Relaxed structures from a DFT study of interstitial Cl in amorphous In-Ga-Zn oxide (In:Ga:Zn = 1:3:6)

They can include metastable forms and reference structures, such as a clean host or a free molecule. Learned potentials proposed many of the starting structures, and made any amorphous part.

A periodic cell (Ga21In7O84Zn42), relaxed in r2SCAN:
154
Lattice="12.4726 0 0 0 12.4726 0 0 0 12.4726" pbc="T T T"
Zn 1.937 2.045 0.036
Zn 6.025 3.936 0.114
O 5.679 11.492 0.086
O 2.737 5.944 0.193
Ga 10.306 6.197 0.158
Ga 2.473 9.289 0.33
Zn 9.612 11.87 0.348
O 8.13 0.721 0.509
Zn 12.078 8.827 0.612
Ga 8.78 9.093 0.657
O 11.671 10.81 0.694
O 3.485 0.835 0.766
O 10.921 2.668 0.853
O 4.539 3.539 1.251
O 7.51 3.621 1.442
Zn 11.975 0.932 1.542
O 1.507 3.326 1.506
Zn 6.852 12.168 1.543
Zn 3.024 4.663 1.576
In 9.038 2.242 1.705
In 12.068 4.395 1.707
O 10.227 5.478 1.81
Zn 6.418 7.791 1.826
O 9.231 10.456 1.913
Zn 2.26 11.654 1.876
Ga 4.342 1.929 2.003
O 1.869 9.597 2.034
O 8.342 7.938 2.075
O 10.235 0.487 2.295
O 5.879 6.039 2.409
O 11.427 8.709 2.421
Ga 11.046 10.528 2.427
O 5.939 1.183 2.51
O 0.997 0.431 2.611
Ga 6.907 4.632 2.827
O 0.572 6.191 2.761
O 4.873 8.516 2.756
O 6.675 10.767 2.777
Zn 9.235 6.553 3.059
Ga 5.083 10.188 3.418
O 3.606 11.275 3.385
In 1.259 2.292 3.487
O 3.377 5.043 3.469
Zn 8.152 9.759 3.466
O 3.412 1.994 3.617
O 11.946 3.438 3.552
Zn 4.554 6.74 3.612
Ga 12.08 7.509 3.582
Zn 2.318 8.842 3.66
O 8.425 1.905 3.955
O 8.231 5.194 4.009
Ga 6.568 1.9 4.08
O 11.236 11.082 4.125
Zn 1.865 5.919 4.17
In 9.796 0.129 4.319
O 6.04 3.689 4.272
Zn 3.829 0.296 4.534
O 10.712 6.648 4.495
Zn 4.077 3.659 4.572
O 3.083 7.48 4.713
Zn 11.567 4.864 4.795
O 8.016 8.391 4.774
O 0.619 8.432 4.875
O 8.354 11.353 5.218
O 5.529 10.09 5.276
O 5.641 0.972 5.367
O 1.091 2.104 5.531
Zn 12.087 9.997 5.462
Zn 9.159 2.731 5.608
O 0.82 5.359 5.739
In 7.157 5.378 5.739
Zn 9.588 7.668 5.697
O 5.743 6.907 5.804
Ga 6.548 8.632 5.888
Zn 6.631 11.819 5.886
O 10.314 1.115 6.06
O 10.604 3.92 6.187
Zn 11.886 2.504 6.405
O 3.562 3.417 6.385
O 10.52 9.194 6.441
O 3.222 12.437 6.411
Zn 1.313 0.435 6.458
Zn 3.91 7.287 6.498
Zn 1.004 7.245 6.594
O 7.854 3.678 6.766
Zn 8.927 10.369 6.778
Zn 4.225 10.751 6.785
O 0.307 11.236 6.796
Zn 4.331 1.603 6.905
Ga 2.062 4.387 6.858
O 8.614 6.466 6.977
O 2.619 6.18 7.375
O 4.254 8.944 7.421
O 7.518 9.123 7.399
Zn 9.588 4.844 7.528
Zn 11.135 12.415 7.491
O 5.748 11.67 7.581
O 12.437 1.298 7.829
O 0.346 8.486 7.94
Zn 6.784 3.034 8.205
Ga 11.11 9.278 8.237
O 10.053 11.048 8.317
O 1.256 3.854 8.406
Ga 8.189 7.697 8.388
Zn 1.181 10.588 8.366
O 5.268 1.999 8.514
O 9.822 8.213 9.077
O 10.345 4.872 9.229
Ga 4.195 8.82 9.248
Zn 2.844 5.694 9.294
In 1.094 1.915 9.449
Ga 5.933 11.72 9.358
Zn 12.258 4.708 9.543
O 2.505 9.664 9.522
O 7.332 4.134 9.636
O 4.289 4.448 9.609
O 7.007 7.082 9.568
O 1.218 12.175 9.656
Zn 5.854 5.527 9.781
O 7.487 0.026 9.924
O 4.066 7.15 9.923
Zn 0.978 8.305 9.854
Ga 4.415 2.683 10.028
O 1.067 6.263 10.045
O 5.516 9.939 10.025
Zn 9.203 11.654 10.019
O 11.951 9.789 10.068
O 4.407 12.429 10.215
Ga 9.004 4.321 10.375
O 12.16 3.008 10.498
Zn 2.834 11.402 10.469
O 2.763 2.191 10.701
Zn 10.223 9.051 10.75
O 10.554 0.169 11.127
O 9.236 2.644 11.095
Zn 7.642 1.507 11.195
In 0.023 11.588 11.345
O 5.677 2.132 11.45
Ga 11.015 2.024 11.512
Zn 7.385 6.91 11.474
O 8.912 5.724 11.585
O 9.029 10.314 11.618
O 5.881 5.71 11.846
Ga 4.769 0.509 11.931
Ga 1.16 6.325 11.906
Zn 4.279 6.789 11.868
Ga 5.641 9.782 11.877
O 1.093 8.225 12.028
O 0.296 1.033 12.215
O 2.067 11.012 12.233
O 12.047 5.548 12.335
O 4.146 8.757 12.319
O 10.302 8.055 12.425
O 6.975 8.613 12.466

A periodic cell (ClGa21In7O84Zn42, charge -1), relaxed in r2SCAN:
155
Lattice="12.4726 0 0 0 12.4726 0 0 0 12.4726" pbc="T T T"
Zn 1.933 2.054 0.032
Zn 6.031 3.976 0.091
O 5.679 11.492 0.082
O 2.735 6.011 0.245
Ga 10.315 6.216 0.16
Ga 2.484 9.306 0.315
Zn 9.601 11.895 0.308
O 8.134 0.755 0.48
Zn 12.075 8.848 0.582
Ga 8.778 9.111 0.623
O 11.687 10.828 0.666
O 3.491 0.841 0.767
O 10.933 2.694 0.85
O 4.545 3.556 1.225
O 7.51 3.656 1.441
Zn 11.961 0.941 1.515
O 1.531 3.36 1.477
Zn 6.864 12.205 1.514
Zn 3.064 4.706 1.599
In 9.037 2.274 1.686
In 12.086 4.426 1.694
O 10.243 5.516 1.818
Zn 6.389 7.804 1.776
Zn 2.296 11.68 1.838
O 9.255 10.484 1.855
Ga 4.36 1.951 1.986
O 1.889 9.621 2.02
O 8.328 7.967 2.054
O 10.227 0.51 2.277
O 5.846 6.062 2.354
O 11.431 8.731 2.394
Ga 11.064 10.554 2.396
O 1.003 0.438 2.535
O 5.951 1.198 2.505
O 0.6 6.226 2.735
O 4.865 8.573 2.736
O 6.707 10.796 2.74
Ga 6.879 4.673 2.819
Zn 9.224 6.589 3.057
O 3.634 11.335 3.35
In 1.269 2.291 3.426
Zn 8.188 9.779 3.382
Ga 5.106 10.246 3.388
O 11.98 3.478 3.528
O 3.425 5.077 3.492
O 3.414 2.013 3.586
Ga 12.095 7.533 3.555
Zn 2.365 8.845 3.623
Zn 4.636 6.808 3.679
O 8.437 1.934 3.941
O 8.189 5.258 4.006
Ga 6.577 1.932 4.072
Zn 1.893 5.944 4.145
O 11.23 11.102 4.096
O 6.024 3.704 4.244
In 9.799 0.155 4.302
Zn 3.834 0.335 4.535
O 10.729 6.667 4.465
Zn 4.069 3.661 4.596
O 3.063 7.509 4.733
Zn 11.584 4.89 4.778
O 0.617 8.469 4.846
O 8.156 8.521 4.764
O 5.562 10.189 5.245
O 8.355 11.436 5.248
O 5.631 1.036 5.373
O 0.965 1.918 5.397
Zn 12.086 10.023 5.432
O 5.782 7.106 5.471
Zn 9.183 2.721 5.624
O 0.827 5.401 5.711
Zn 9.645 7.676 5.704
In 7.143 5.417 5.762
Ga 6.62 8.732 5.783
Zn 6.64 11.904 5.901
O 10.32 1.111 6.058
O 10.656 3.932 6.165
Zn 11.893 2.486 6.348
O 3.314 3.276 6.298
Zn 1.321 0.388 6.43
O 10.546 9.223 6.435
O 3.232 12.423 6.402
Zn 1.062 7.322 6.546
Zn 4.012 7.267 6.475
Zn 8.945 10.384 6.746
O 7.973 3.668 6.79
Zn 4.253 10.751 6.77
O 0.294 11.228 6.796
Zn 4.289 1.608 6.945
Ga 2.028 4.46 6.866
O 8.639 6.493 6.951
Cl 5.345 5.076 7.407
O 2.603 6.239 7.378
O 4.256 8.948 7.404
O 7.519 9.143 7.366
Zn 9.59 4.821 7.505
Zn 11.151 12.434 7.491
O 5.743 11.716 7.582
O 12.459 1.322 7.81
O 0.368 8.521 7.93
Zn 6.761 3.127 8.179
Ga 11.127 9.309 8.227
Zn 1.198 10.573 8.345
O 10.061 11.068 8.308
O 1.268 3.91 8.433
Ga 8.189 7.714 8.359
O 5.212 2.085 8.535
O 9.83 8.234 9.042
O 10.323 4.887 9.221
Ga 4.204 8.824 9.229
Zn 2.84 5.697 9.304
In 1.092 1.936 9.432
Ga 5.947 11.723 9.356
Zn 12.241 4.739 9.548
O 2.519 9.671 9.515
O 7.056 7.08 9.572
O 1.207 12.17 9.624
O 7.286 4.054 9.77
Zn 5.844 5.523 9.819
Zn 0.985 8.315 9.844
O 7.49 0.046 9.919
O 4.072 7.164 9.915
O 4.175 4.492 10.026
O 5.539 9.937 10.001
Zn 9.205 11.678 9.994
Ga 4.39 2.701 10.085
O 1.058 6.29 10.056
O 11.95 9.793 10.066
O 4.421 12.415 10.21
Ga 8.994 4.325 10.38
Zn 2.829 11.425 10.44
O 12.162 3.032 10.486
O 2.745 2.098 10.7
Zn 10.213 9.057 10.72
O 10.559 0.18 11.104
O 9.261 2.652 11.103
Zn 7.628 1.564 11.159
In 0.027 11.601 11.319
Ga 11.029 2.038 11.505
O 5.67 2.117 11.474
Zn 7.421 6.938 11.461
O 8.929 5.729 11.591
O 9.027 10.328 11.583
Ga 4.763 0.502 11.926
O 5.925 5.776 11.89
Ga 1.173 6.351 11.915
Zn 4.28 6.776 11.855
Ga 5.639 9.793 11.854
O 1.096 8.251 12.018
O 0.285 1.051 12.187
O 2.078 11.029 12.211
O 12.055 5.571 12.329
O 4.151 8.768 12.297
O 10.3 8.072 12.403
O 6.981 8.642 12.447

A periodic cell (ClGa21In7O84Zn42, charge -1), relaxed in HSE06:
155
Lattice="12.4726 0 0 0 12.4726 0 0 0 12.4726" pbc="T T T"
Zn 1.93 2.046 0.023
Zn 6.031 3.983 0.114
O 5.684 11.488 0.076
O 2.735 6.006 0.238
Ga 10.325 6.21 0.155
Ga 2.484 9.309 0.308
Zn 9.591 11.886 0.298
O 8.135 0.751 0.487
Zn 12.079 8.858 0.589
Ga 8.786 9.103 0.604
O 11.687 10.834 0.672
O 3.497 0.842 0.758
O 10.915 2.692 0.86
O 4.534 3.549 1.218
Zn 11.948 0.936 1.523
O 1.523 3.356 1.475
O 7.516 3.647 1.462
Zn 6.848 12.207 1.517
Zn 3.057 4.701 1.599
In 9.029 2.257 1.691
In 12.085 4.421 1.695
O 10.251 5.515 1.81
Zn 6.398 7.784 1.761
O 9.253 10.474 1.833
Zn 2.287 11.669 1.853
Ga 4.354 1.95 1.98
O 8.336 7.969 2.046
O 1.907 9.62 2.015
O 10.216 0.507 2.296
O 5.856 6.052 2.354
O 11.439 8.742 2.399
Ga 11.049 10.556 2.394
O 1.001 0.442 2.531
O 5.941 1.202 2.501
O 0.594 6.232 2.745
O 4.909 8.577 2.747
Ga 6.878 4.665 2.834
O 6.714 10.822 2.772
Zn 9.228 6.573 3.051
Zn 8.173 9.736 3.335
In 1.272 2.285 3.417
Ga 5.118 10.246 3.401
O 3.637 11.318 3.366
O 12.011 3.493 3.525
O 3.424 5.09 3.489
O 3.409 2.012 3.575
Ga 12.093 7.54 3.555
Zn 2.346 8.87 3.643
Zn 4.644 6.817 3.677
O 8.428 1.927 3.94
O 8.171 5.273 4.019
Ga 6.572 1.928 4.064
Zn 1.899 5.963 4.145
O 11.207 11.097 4.092
O 6.021 3.692 4.238
In 9.785 0.147 4.311
Zn 3.834 0.336 4.532
O 10.73 6.675 4.46
Zn 4.066 3.664 4.581
O 3.069 7.524 4.729
Zn 11.602 4.899 4.781
O 0.617 8.479 4.839
O 8.162 8.535 4.764
O 5.568 10.184 5.255
O 8.361 11.473 5.298
O 5.627 1.038 5.365
O 0.959 1.889 5.368
Zn 12.075 10.03 5.435
O 5.794 7.108 5.484
Zn 9.187 2.72 5.618
O 0.837 5.419 5.716
Zn 9.642 7.678 5.7
In 7.152 5.427 5.778
Ga 6.632 8.734 5.779
Zn 6.634 11.915 5.912
O 10.326 1.112 6.046
O 10.667 3.926 6.151
Zn 11.898 2.466 6.326
O 3.299 3.289 6.285
Zn 1.325 0.38 6.427
O 10.544 9.22 6.438
O 3.236 12.431 6.402
Zn 4.015 7.288 6.473
Zn 1.062 7.329 6.553
O 7.976 3.67 6.781
Zn 8.944 10.38 6.756
Zn 4.266 10.759 6.775
O 0.29 11.225 6.804
Zn 4.28 1.628 6.935
Ga 2.031 4.476 6.87
O 8.648 6.49 6.952
Cl 5.348 5.059 7.387
O 2.612 6.244 7.379
O 4.222 8.961 7.417
O 7.524 9.128 7.363
Zn 9.601 4.809 7.493
Zn 11.158 12.438 7.48
O 5.752 11.707 7.598
O 0.004 1.322 7.804
O 0.354 8.518 7.937
Zn 6.764 3.127 8.176
Ga 11.119 9.305 8.223
O 10.074 11.068 8.31
O 1.26 3.912 8.422
Ga 8.195 7.708 8.356
Zn 1.154 10.583 8.386
O 5.204 2.092 8.529
O 9.829 8.237 9.042
O 10.324 4.875 9.213
Ga 4.187 8.836 9.235
Zn 2.847 5.709 9.306
In 1.081 1.947 9.427
Ga 5.943 11.72 9.366
Zn 12.243 4.732 9.545
O 2.508 9.678 9.527
O 7.063 7.066 9.56
O 1.188 12.184 9.646
O 7.302 4.05 9.76
Zn 5.855 5.505 9.814
Zn 0.986 8.312 9.847
O 7.487 0.039 9.923
O 4.062 7.179 9.919
O 4.18 4.488 10.007
O 5.527 9.937 10.009
Zn 9.208 11.677 9.99
Ga 4.388 2.699 10.082
O 1.058 6.289 10.066
O 11.961 9.803 10.063
O 4.418 12.408 10.219
Ga 9.004 4.32 10.375
Zn 2.813 11.434 10.445
O 12.156 3.021 10.486
O 2.736 2.105 10.68
Zn 10.235 9.053 10.718
O 10.557 0.181 11.113
O 9.264 2.651 11.098
Zn 7.631 1.557 11.162
In 0.021 11.613 11.333
Zn 7.425 6.923 11.445
Ga 11.025 2.038 11.515
O 5.665 2.113 11.468
O 8.947 5.726 11.582
O 9.037 10.316 11.57
Zn 4.276 6.775 11.847
Ga 4.77 0.5 11.925
O 5.925 5.774 11.883
Ga 1.175 6.352 11.919
Ga 5.641 9.787 11.856
O 1.098 8.247 12.029
O 0.271 1.055 12.197
O 2.066 11.026 12.212
O 12.065 5.57 12.344
O 4.154 8.773 12.309
O 10.308 8.064 12.4
O 6.989 8.637 12.437

A periodic cell (Ga21In7O84Zn42), relaxed in HSE06:
154
Lattice="12.4726 0 0 0 12.4726 0 0 0 12.4726" pbc="T T T"
Zn 1.934 2.031 0.022
Zn 6.026 3.944 0.133
O 5.684 11.489 0.075
O 2.736 5.948 0.193
Ga 10.318 6.196 0.156
Ga 2.474 9.29 0.32
Zn 9.601 11.863 0.338
O 8.129 0.718 0.515
Zn 12.085 8.84 0.627
Ga 8.79 9.09 0.648
O 3.495 0.838 0.749
O 11.67 10.82 0.702
O 10.903 2.667 0.86
O 4.529 3.534 1.244
Zn 11.96 0.924 1.544
O 1.495 3.317 1.497
O 7.514 3.612 1.462
Zn 6.833 12.168 1.542
Zn 3.009 4.649 1.566
In 9.03 2.228 1.707
In 12.064 4.39 1.706
O 10.237 5.48 1.804
Zn 6.436 7.777 1.818
O 9.229 10.455 1.9
Zn 2.242 11.63 1.888
Ga 4.336 1.928 1.991
O 1.88 9.584 2.025
O 8.354 7.947 2.074
O 10.223 0.492 2.316
O 5.891 6.029 2.4
O 11.434 8.725 2.432
Ga 11.033 10.535 2.429
O 5.928 1.185 2.504
O 0.993 0.427 2.6
Ga 6.905 4.625 2.842
O 0.566 6.2 2.771
O 4.906 8.517 2.755
O 6.673 10.785 2.802
Zn 9.242 6.546 3.055
Zn 8.146 9.746 3.446
Ga 5.091 10.179 3.432
O 3.599 11.242 3.408
In 1.257 2.279 3.468
O 11.977 3.455 3.545
O 3.368 5.048 3.457
O 3.404 1.988 3.6
Zn 4.53 6.74 3.56
Ga 12.081 7.518 3.584
Zn 2.306 8.871 3.682
O 8.414 1.901 3.958
O 8.216 5.21 4.016
Ga 6.56 1.897 4.07
O 11.219 11.086 4.124
Zn 1.868 5.934 4.168
In 9.786 0.129 4.328
O 6.035 3.68 4.266
Zn 3.822 0.292 4.527
O 10.717 6.656 4.491
Zn 4.071 3.656 4.552
O 3.094 7.489 4.702
Zn 11.584 4.872 4.798
O 8.03 8.396 4.773
O 0.622 8.445 4.872
O 8.359 11.372 5.243
O 5.539 10.074 5.285
O 5.635 0.97 5.354
O 1.063 2.046 5.486
Zn 12.077 10.007 5.466
Zn 9.152 2.729 5.612
O 0.832 5.375 5.745
Zn 9.596 7.672 5.698
In 7.18 5.396 5.753
O 5.775 6.908 5.851
Ga 6.572 8.628 5.886
Zn 6.625 11.824 5.883
O 10.303 1.112 6.06
O 10.611 3.912 6.172
Zn 11.887 2.48 6.378
O 3.529 3.42 6.359
O 10.521 9.195 6.445
O 3.227 12.44 6.406
Zn 1.314 0.413 6.451
Zn 3.927 7.302 6.485
Zn 1.007 7.256 6.602
O 7.846 3.688 6.757
Zn 8.93 10.37 6.786
Zn 4.241 10.756 6.79
O 0.299 11.227 6.812
Zn 4.321 1.615 6.893
Ga 2.069 4.415 6.87
O 8.636 6.466 6.981
O 2.63 6.194 7.375
O 4.206 8.956 7.433
O 7.53 9.112 7.399
Zn 9.611 4.839 7.519
Zn 11.139 12.42 7.491
O 5.764 11.663 7.589
O 12.451 1.298 7.823
O 0.33 8.479 7.952
Zn 6.79 3.033 8.207
Ga 11.103 9.277 8.237
O 10.059 11.047 8.321
O 1.251 3.858 8.396
Ga 8.198 7.693 8.389
Zn 1.138 10.595 8.412
O 5.254 2.02 8.501
O 9.824 8.217 9.08
O 10.348 4.863 9.226
Zn 2.856 5.711 9.297
Ga 4.176 8.83 9.254
In 1.084 1.925 9.44
Ga 5.933 11.711 9.363
Zn 12.263 4.702 9.547
O 2.493 9.669 9.542
O 7.346 4.129 9.632
O 4.29 4.45 9.617
O 7.021 7.068 9.56
O 1.2 12.189 9.677
Zn 5.867 5.512 9.792
O 7.483 0.02 9.927
O 4.062 7.165 9.93
Zn 0.976 8.302 9.859
Ga 4.409 2.684 10.023
O 5.508 9.935 10.028
Zn 9.203 11.653 10.017
O 1.071 6.262 10.057
O 11.96 9.804 10.066
O 4.408 12.418 10.217
Ga 9.012 4.318 10.374
O 12.156 2.997 10.497
Zn 2.819 11.415 10.475
O 2.754 2.187 10.676
Zn 10.244 9.046 10.752
O 10.551 0.17 11.134
O 9.239 2.643 11.089
Zn 7.644 1.503 11.196
O 5.672 2.13 11.44
In 0.016 11.601 11.357
Ga 11.011 2.024 11.52
Zn 7.394 6.903 11.462
O 8.93 5.723 11.581
O 9.039 10.302 11.611
O 5.888 5.713 11.848
Ga 4.777 0.508 11.922
Ga 1.163 6.329 11.912
Zn 4.278 6.789 11.866
Ga 5.645 9.777 11.875
O 1.091 8.223 12.037
O 0.28 1.035 12.222
O 2.056 11.01 12.238
O 12.058 5.548 12.35
O 4.15 8.763 12.325
O 10.313 8.052 12.428
O 6.986 8.613 12.459
